Relaxed structures: amorphous Zn72Ga20Al8 oxide

A learned potential made each cell by melting and quenching, and DFT then relaxed it at 0 K.

A cell of the glass, with its volume free (Al4Ga10O55Zn34), relaxed in r2SCAN+rVV10:
103
Lattice="10.6996 0 0 0 10.6996 0 0 0 10.6996" pbc="T T T"
Zn 3.857 1.024 0.026
Al 3.7 5.509 0.014
Zn 10.267 1.075 0.326
O 4.837 6.798 0.571
O 2.133 8.322 0.626
O 9.556 10.048 0.583
Zn 8.894 6.045 0.723
Zn 0.774 4.029 0.757
O 3.777 4.208 1.15
O 5.376 1.26 1.32
O 6.72 4.087 1.265
O 10.034 7.453 1.449
O 0.69 2.228 1.478
Zn 8.377 3.135 1.487
O 2.715 0.1 1.622
O 9.725 4.553 1.617
Zn 5.132 3.11 1.921
Ga 9.034 8.95 1.898
Al 2.751 9.088 2.048
Zn 5.67 10.251 2.165
Ga 5.219 7.082 2.381
O 4.434 8.76 2.523
O 7.29 9.18 2.46
Ga 1.929 1.437 2.595
Zn 2.866 4.439 2.832
O 8.409 2.002 3.014
O 1.366 5.571 2.984
Zn 0.24 7.217 3.082
O 3.252 2.55 3.228
O 6.695 6.409 3.291
O 1.78 8.496 3.439
Zn 10.375 4.632 3.47
O 4.166 5.944 3.514
O 9.513 9.054 3.709
Zn 6.769 1.966 3.858
O 6.134 0.181 4.147
O 0.937 0.815 4.069
Zn 9.856 1.612 4.164
O 5.522 3.412 4.188
Zn 2.572 6.813 4.174
Ga 7.737 9.776 4.248
Zn 0.46 9.621 4.443
Ga 5.81 5.257 4.498
O 9.901 6.315 4.506
Zn 8.089 6.844 4.614
O 10.321 3.38 4.961
Ga 3.9 2.838 5.058
O 8.763 0.335 5.283
O 2.527 4.108 5.273
O 7.168 8.407 5.445
Zn 4.957 10.57 5.636
O 7.409 5.14 5.668
O 3.626 1.201 5.771
Zn 1.816 0.742 5.923
O 1.944 6.91 6.03
O 4.994 5.987 6.12
Zn 8.868 4.008 6.155
Ga 1.025 3.642 6.285
Zn 10.668 6.603 6.278
Zn 5.434 7.828 6.337
O 3.97 9.035 6.319
O 1.002 9.718 6.315
Zn 3.215 5.464 6.596
O 4.804 3.426 6.939
Ga 2.327 8.525 6.928
Ga 8.214 0.655 6.974
O 6.333 0.3 7.122
O 1.008 2.001 7.134
O 10.554 4.83 7.219
O 8.188 2.48 7.302
Zn 7.873 8.551 7.274
Zn 6.212 5.01 7.354
O 9.524 7.619 7.419
Zn 6.117 2.17 7.589
O 2.272 4.425 7.922
Zn 10.658 9.457 8.076
O 6.17 8.091 8.154
O 8.822 10.108 8.181
Ga 3.876 3.426 8.638
O 1.504 8.285 8.565
Zn 5.398 9.942 8.586
O 7.608 4.804 8.725
Zn 8.714 6.441 8.738
Al 1.233 1.906 8.885
Al 0.812 4.906 8.902
Zn 8.886 3.228 9.043
O 4.633 5.044 9.264
O 3.763 10.397 9.329
O 0.689 0.339 9.437
O 5.612 2.474 9.421
O 0.184 3.277 9.461
O 2.797 2.292 9.589
O 10.308 5.957 9.72
Zn 2.132 9.646 9.899
Zn 8.293 9.438 9.999
Zn 6.035 7.778 10.117
Zn 6.294 4.259 10.154
O 7.931 7.389 10.35
O 6.467 9.943 10.292
O 1.922 5.389 10.399
O 8.517 2.012 10.513
Zn 6.734 1.204 10.57
Zn 0.809 7.177 10.663

A cell of the glass, with its volume free (Al3Ga9O52Zn34), relaxed in r2SCAN+rVV10:
98
Lattice="10.5871 0 0 0 10.5871 0 0 0 10.5871" pbc="T T T"
O 0.92 5.545 0.031
O 8.595 6.501 0.021
O 3.79 3.648 0.122
O 4.849 6.674 0.305
Zn 1.226 7.475 0.484
Zn 9.753 4.854 0.583
O 9.909 10.295 0.577
O 4.597 10.158 0.698
Zn 2.26 4.465 0.821
Zn 7.303 3.328 1.044
Zn 5.38 8.409 0.952
Ga 2.754 0.13 1.128
O 6.934 1.513 1.138
Al 8.601 7.569 1.386
O 7.333 8.835 1.361
Zn 8.165 0.146 1.455
O 1.983 9.067 1.502
O 10.276 7.935 1.734
O 1.059 0.824 1.934
Zn 5.411 0.936 2.053
O 8.618 4.356 2.076
Zn 4.562 5.992 2.12
Al 0.22 9.731 2.153
O 1.905 3.706 2.546
O 3.576 1.145 2.573
O 2.75 6.37 2.791
O 5.257 7.717 2.931
O 5.588 4.622 3.017
O 8.16 7.125 3.084
O 9.203 10.27 3.064
Ga 1.683 1.99 3.21
Zn 7.32 5.352 3.246
Zn 2.495 8.262 3.208
Ga 6.923 8.614 3.302
O 6.221 10.339 3.53
Zn 9.681 4.137 3.694
Ga 1.969 5.052 3.804
O 0.801 9.067 3.836
O 10.541 2.488 3.943
Zn 10.189 7.5 3.901
Ga 9.451 1.058 4.252
O 0.279 5.602 4.289
Zn 3.895 0.369 4.412
O 7.814 1.892 4.551
Zn 4.801 4.428 4.739
O 3.471 9.075 4.716
Ga 4.794 7.833 4.801
O 2.182 1.251 4.885
O 8.228 5.003 5.032
Ga 6.755 0.491 5.141
O 2.883 4.251 5.216
O 6.583 8.23 5.192
Zn 1.367 10.062 5.419
O 5.135 1.186 5.65
O 4.548 6.273 5.691
O 10.092 0.345 5.833
Zn 7.643 3.371 5.833
Zn 7.808 6.826 5.754
O 9.582 7.551 5.764
Zn 2.057 2.668 6.199
Zn 10.275 5.571 6.246
O 5.779 3.852 6.393
Zn 9.462 9.287 6.642
O 7.501 10.294 6.668
Zn 3.005 5.5 6.827
Ga 5.079 2.264 7.148
O 0.531 3.344 7.108
Zn 10.12 1.757 7.2
Zn 5.737 5.637 7.241
O 1.418 9.512 7.214
O 8.154 2.404 7.396
O 1.261 5.965 7.384
O 3.353 2.504 7.646
Zn 6.355 8.886 7.627
O 7.03 6.996 7.687
Zn 0.981 7.775 7.914
O 9.243 5.206 8.005
Al 7.676 0.798 8.162
O 4.197 5.628 8.393
O 9.626 8.167 8.394
O 4.564 9.105 8.439
O 5.986 1.451 8.52
Zn 2.637 9.864 8.642
O 9.449 0.708 8.701
Zn 0.524 4.553 8.705
Ga 8.533 6.707 8.78
Zn 8.371 3.614 8.879
Zn 3.898 7.369 9.243
O 7.272 9.885 9.209
Zn 3.149 2.387 9.504
O 2.125 8.077 9.49
Zn 9.195 9.551 9.6
Zn 5.44 10.543 9.622
O 2.209 0.766 9.976
O 10.068 3.237 10.025
O 6.93 4.212 9.989
Zn 5.142 4.84 9.973
Zn 0.046 1.362 10.325

A cell of the glass, with its volume free (Al4Ga10O55Zn34), relaxed in r2SCAN+rVV10:
103
Lattice="10.8606 0 0 0 10.8606 0 0 0 10.8606" pbc="T T T"
O 9.276 6.681 0.138
O 9.952 9.725 0.269
Zn 5.682 9.042 0.445
O 6.656 7.414 0.52
Ga 3.115 0.59 0.693
Zn 0.49 0.057 0.846
O 3.319 2.369 0.817
O 7.04 10.808 0.949
O 10.098 1.566 0.959
Zn 5.097 6.223 0.972
O 10.847 4.603 1.11
Zn 10.353 8.025 1.097
O 1.359 7.265 1.176
O 4.487 10.372 1.23
Ga 6.613 3.046 1.408
Zn 8.79 0.032 1.528
O 2.766 4.737 1.569
O 5.362 4.432 1.739
Zn 8.031 6.772 1.813
Ga 9.988 3.175 1.875
O 4.295 7.714 1.888
Zn 2.622 8.663 1.979
O 1.982 10.546 1.952
Al 3.867 3.409 2.111
Ga 1.241 5.569 2.058
O 8.202 3.469 2.21
Ga 5.797 0.16 2.423
O 5.504 1.988 2.44
O 9.541 7.683 2.833
O 9.656 10.831 3.202
O 7.157 5.986 3.332
O 10.603 2.71 3.584
O 6.916 10.019 3.596
O 3.593 3.425 3.835
Zn 5.527 4.906 3.777
Zn 4.362 7.655 3.777
O 1.035 5.638 3.856
Zn 8.816 9.269 3.88
Zn 2.594 10.628 3.927
Zn 8.073 4.247 4.038
O 2.647 8.64 4.041
O 4.516 0.147 4.184
Al 10.413 1.092 4.279
Zn 4.889 2.117 4.575
Zn 10.369 6.817 4.566
O 6.438 3.414 4.711
O 1.082 0.433 4.815
Zn 2.695 4.906 4.757
Zn 0.224 4.008 4.937
O 4.266 6.009 4.86
Zn 7.487 7.084 4.882
Ga 5.804 9.883 5.063
O 9.439 4.996 5.181
O 5.686 8.029 5.206
O 8.978 8.136 5.451
Zn 2.077 8.309 5.831
O 9.629 1.171 5.889
O 6.887 5.79 6.245
O 1.596 4.28 6.305
O 0.632 7.196 6.311
Al 5.258 6.486 6.35
Zn 0.521 0.204 6.624
O 4.536 2.22 6.553
Zn 6.029 3.638 6.598
O 5.927 10.524 6.744
Zn 4.008 0.365 6.935
Zn 8.548 5.175 6.954
O 3.101 9.333 7.077
Zn 3.207 3.49 7.204
O 4.594 4.944 7.233
Zn 9.855 7.977 7.243
Ga 9.004 1.757 7.467
Zn 0.794 5.61 7.52
O 2.171 0.815 7.554
O 7.819 3.232 7.589
O 5.32 7.48 7.855
Zn 6.64 9.15 7.876
O 10.806 9.69 7.911
O 9.786 5.868 8.209
O 10.698 1.982 8.397
O 8.299 8.443 8.493
Zn 4.167 8.791 8.639
Zn 1.746 9.818 8.631
Al 1.543 1.771 8.851
Zn 5.055 5.789 8.904
O 8.384 0.744 8.959
O 2.457 3.218 8.977
Zn 9.383 9.879 9.272
Ga 7.51 3.756 9.404
O 6.835 5.403 9.423
O 5.606 9.89 9.479
O 1.136 5.731 9.553
Zn 7.774 7.077 9.754
O 2.66 8.643 9.88
Zn 6.615 0.617 9.982
Zn 9.674 1.922 10.035
O 9.186 3.785 10.137
Ga 10.211 5.344 10.113
O 1.761 0.566 10.187
O 3.81 5.916 10.318
Ga 2.261 6.95 10.371
O 6.592 2.549 10.469
Zn 2.749 4.117 10.567

A cell of the glass, with its volume free (Al4Ga8O51Zn33), relaxed in r2SCAN+rVV10:
96
Lattice="10.4486 0 0 0 10.4486 0 0 0 10.4486" pbc="T T T"
O 7.866 2.412 0.006
Ga 6.767 6.855 0.098
O 5.065 7.751 0.126
O 4.744 2.55 0.193
O 5.923 5.18 0.235
Zn 2.99 3.358 0.558
Zn 0.376 5.022 0.646
O 9.031 10.215 0.625
O 2.517 5.352 0.758
Zn 1.686 7.336 0.956
Zn 5.399 0.953 1.387
O 0.185 3.237 1.414
Ga 8.795 2.9 1.495
O 0.848 9.63 1.516
O 7.25 7.315 1.822
O 3.5 0.65 1.86
Zn 7.756 9.208 1.867
O 0.079 6.537 1.956
Zn 6.113 4.263 2.128
O 3.102 7.938 2.09
Zn 5.045 8.217 2.148
Al 9.986 0.224 2.326
O 8.08 4.315 2.427
Ga 2.477 9.741 2.366
Zn 3.13 5.521 2.606
Zn 8.694 6.204 2.563
O 6.062 9.823 2.576
O 8.724 1.483 2.691
O 5.747 2.438 2.73
O 2.642 3.437 2.666
Al 0.963 2.923 2.978
O 0.857 1.183 3.247
Zn 3.877 2.038 3.229
O 5.036 5.478 3.173
O 9.256 9.284 3.229
Zn 0.237 7.943 3.402
Zn 7.153 1.786 3.891
O 1.836 9.124 4.091
O 0.233 3.897 4.278
O 8.025 6.161 4.442
Zn 6.201 6.744 4.413
O 4.79 8.14 4.417
Zn 8.684 4.162 4.534
O 2.673 6.03 4.488
Zn 5.407 10.002 4.472
O 3.935 0.812 4.721
Zn 4.35 4.789 4.854
O 0.063 6.749 4.91
Ga 2.991 7.883 4.878
Zn 8.451 9.74 4.934
Zn 1.363 0.464 5.007
Ga 1.1 5.254 5.232
O 6.939 0.389 5.271
O 7.317 3.076 5.353
O 10.102 10.408 5.792
O 3.833 3.427 5.994
Al 9.046 6.668 5.961
O 5.452 5.894 6.098
Al 3.824 1.691 6.22
O 8.23 8.233 6.173
Zn 6.716 4.546 6.515
O 2.158 1.222 6.687
O 8.656 5.116 6.732
O 2.692 8.152 6.714
Zn 6.817 1.631 6.895
Zn 10.365 8.854 6.876
O 1.5 4.805 6.961
Zn 4.584 7.227 7.21
O 10.247 7.078 7.381
Zn 9.698 0.888 7.451
O 4.968 1.385 7.48
Zn 1.317 2.854 7.673
Zn 3.4 4.341 7.65
O 5.484 8.745 7.812
Zn 7.381 8.846 7.768
Zn 2.348 9.891 7.756
Zn 1.682 6.698 7.947
O 9.944 2.651 7.964
O 7.93 0.325 8.108
O 7.059 3.459 8.106
Ga 8.861 4.062 8.281
O 3.564 6.074 8.42
O 0.468 10.047 8.369
O 2.677 3.07 9.037
Zn 3.974 1.524 9.16
Zn 9.576 6.899 9.2
O 7.833 7.66 9.326
O 3.337 10.127 9.378
Ga 4.954 9.288 9.467
O 0.947 7.532 9.702
Zn 6.229 3.412 9.809
O 9.418 5.036 9.757
Ga 7.837 0.638 9.928
Zn 0.304 9.442 10.128
Zn 4.106 6.016 10.239
O 6.16 10.419 10.31

A cell of the glass, with its volume free (Al4Ga10O55Zn34), relaxed in r2SCAN+rVV10:
103
Lattice="10.62 0 0 0 10.62 0 0 0 10.62" pbc="T T T"
Al 2.459 1.058 0.051
O 6.271 10.422 0.086
Zn 4.445 3.872 0.194
O 0.185 5.822 0.251
O 8.683 8.013 0.273
Zn 6.898 1.644 0.519
O 3.011 2.627 0.512
Zn 1.36 3.752 0.624
Zn 4.43 6.919 0.59
Ga 9.861 1.445 0.653
Zn 0.963 9.391 0.773
O 7.895 5.401 1.077
O 6.219 7.59 1.139
O 2.831 10.265 1.054
Ga 9.456 6.631 1.285
Zn 1.595 6.59 1.36
Zn 7.522 9.256 1.379
O 8.749 0.28 1.463
O 4.845 5.13 1.638
O 0.183 2.552 1.829
O 3.142 7.536 1.878
O 0.257 8.054 1.954
O 1.84 4.811 2.238
O 7.06 2.072 2.32
Ga 6.415 6 2.28
Zn 10.607 4.248 2.849
Zn 2.979 9.424 2.774
Zn 3.526 4.399 3.011
O 9.729 5.918 3.012
Al 8.053 0.831 3.112
O 4.698 10.261 3.221
O 7.532 9.712 3.33
Zn 0.71 1.537 3.489
Zn 3.609 7.053 3.736
O 5.551 7.126 3.681
Zn 6.43 3.132 3.763
O 6.973 4.976 3.815
Zn 0.53 7.4 3.806
O 4.388 2.906 3.9
O 9.664 0.685 4
Zn 5.886 8.973 4.04
Ga 4.04 1.074 4.099
O 2.222 0.622 4.158
O 2.27 8.383 4.32
O 0.127 3.175 4.49
Zn 9.157 9.504 4.487
Zn 8.59 5.98 4.628
O 7.396 1.701 4.798
O 3.766 5.372 4.868
O 9.616 7.775 5.012
Zn 5.703 5.805 5.209
O 1.13 6.063 5.178
Zn 9.145 2.309 5.363
Zn 2.086 9.85 5.575
Ga 0.432 4.427 5.78
O 4.614 1.195 5.858
Zn 3.987 3.26 5.887
Zn 6.538 0.387 5.96
O 5.997 9.056 5.988
O 9.217 4.666 6.084
Al 2.57 5.865 6.25
O 7.242 6.57 6.162
O 8.357 9.966 6.332
O 2.146 4.098 6.574
Zn 0.041 7.578 6.681
O 6.162 4.243 6.928
Ga 7.615 8.275 6.852
O 0.624 9.624 6.96
O 9.912 1.818 7.086
O 3.918 6.684 7.111
O 3.377 9.851 7.082
Ga 9.736 0.027 7.348
Ga 7.839 5.253 7.377
Zn 4.747 8.439 7.422
Al 4.162 0.807 7.608
O 1.304 6.388 7.707
O 3.966 2.612 7.821
O 9.095 7.477 7.867
O 6.033 0.81 7.988
Zn 5.929 2.804 8.188
Zn 5.013 5.501 8.228
Zn 2.54 3.669 8.526
O 6.602 8.582 8.476
Zn 1.999 9.689 8.492
Zn 9.821 2.776 8.696
O 8.943 4.58 8.752
Zn 0.089 5.48 8.974
Zn 2.581 7 9.049
Ga 7.085 10.286 9.031
O 8.943 10.352 9.029
O 6.739 5.706 9.051
O 3.335 0.458 9.245
O 0.853 3.588 9.357
Zn 9.793 8.501 9.377
O 3.539 5.165 9.518
O 4.107 8.066 9.603
O 1.122 8.457 9.658
Zn 7.039 7.342 9.981
O 6.152 3.192 10.096
Ga 7.708 4.323 10.211
O 8.67 2.509 10.3
O 0.726 0.639 10.49
Zn 4.416 9.727 10.558

A cell of the glass, with its volume free (Al3Ga9O51Zn33), relaxed in r2SCAN+rVV10:
96
Lattice="10.5675 0 0 0 10.5675 0 0 0 10.5675" pbc="T T T"
O 7.569 4.785 0.071
Zn 2.364 1.293 0.207
O 4.792 6.504 0.269
O 3.999 9.48 0.336
Al 9.779 8.393 0.366
Al 9.051 5.555 0.664
O 0.904 7.901 0.712
Zn 7.098 10.105 0.666
Ga 5.946 5.133 0.845
O 9.159 10.037 0.817
O 1.631 3.021 0.978
O 4.801 3.607 0.967
Zn 2.891 4.572 1.047
O 8.719 7.216 1.094
Ga 4.663 8.017 1.293
Zn 10.152 3.134 1.475
O 6.024 0.658 1.872
O 6.307 8.611 1.962
O 2.558 0.709 2.064
O 9.657 4.814 2.13
Zn 5.447 2.383 2.319
O 2.356 5.787 2.375
Zn 4.159 10.402 2.384
O 6.342 5.653 2.541
Ga 1.565 7.566 2.531
Zn 9.955 0.012 2.562
O 3.378 8.313 2.644
Ga 1.831 2.197 2.749
Zn 7.474 7.214 2.658
O 10.55 1.816 2.902
O 0.368 8.992 3.065
Zn 6.657 10.066 3.401
O 2.841 3.441 3.552
Al 1.916 5.043 3.948
O 8.504 10.001 3.905
Zn 9.636 5.469 4.029
O 5.564 2.895 4.078
O 0.883 6.616 4.14
Zn 6.502 4.673 4.156
O 8.58 7.157 4.294
O 4.943 10.224 4.287
Zn 9.746 2.809 4.403
Zn 4.226 8.437 4.425
Ga 9.778 8.587 4.435
O 0.552 4.137 4.744
O 8.266 4.128 4.718
O 5.635 7.149 4.924
Ga 4.097 3.392 5.12
O 2.988 5.009 5.481
Zn 8.09 0.154 5.74
O 9.282 1.635 5.771
Zn 7.296 7.459 5.843
O 3.088 7.698 5.811
Zn 4.843 0.645 5.991
O 5.518 4.591 6.002
Ga 4.397 6.212 5.981
Zn 1.207 7.241 6.017
O 0.09 8.826 6.022
Zn 7.543 2.948 6.127
O 3.486 2.045 6.16
O 6.611 1.272 6.555
Zn 1.334 4.239 6.581
O 7.829 9.096 6.747
O 0.59 5.911 7.312
Zn 9.934 2.135 7.497
Zn 3.546 8.469 7.525
O 7.711 6.48 7.583
Zn 9.771 9.353 7.586
O 3.95 10.299 7.567
Zn 6.355 5.158 7.729
O 4.781 6.775 7.741
Zn 2.676 1.425 7.819
O 8.499 3.671 7.753
O 1.157 2.795 7.887
Zn 9.341 5.469 7.89
O 9.186 0.512 8.305
Zn 7.216 0.608 8.303
Zn 7.608 8.166 8.572
O 2.604 7.614 9.004
O 5.157 4.523 9.056
Ga 3.868 6.054 9.205
O 9.597 8.229 9.185
Zn 0.99 6.555 9.268
Zn 4.767 10.335 9.337
O 6.62 9.604 9.425
O 3.792 1.612 9.503
O 1.36 0.131 9.615
Zn 8.093 3.186 9.609
Zn 0.847 3.709 9.638
O 6.645 1.913 9.691
O 2.425 5.006 9.742
Ga 5.081 2.855 9.77
O 10.131 5.321 9.839
Zn 10.09 0.604 10.008
O 9.793 2.509 10.295
Zn 2.157 9.059 10.265
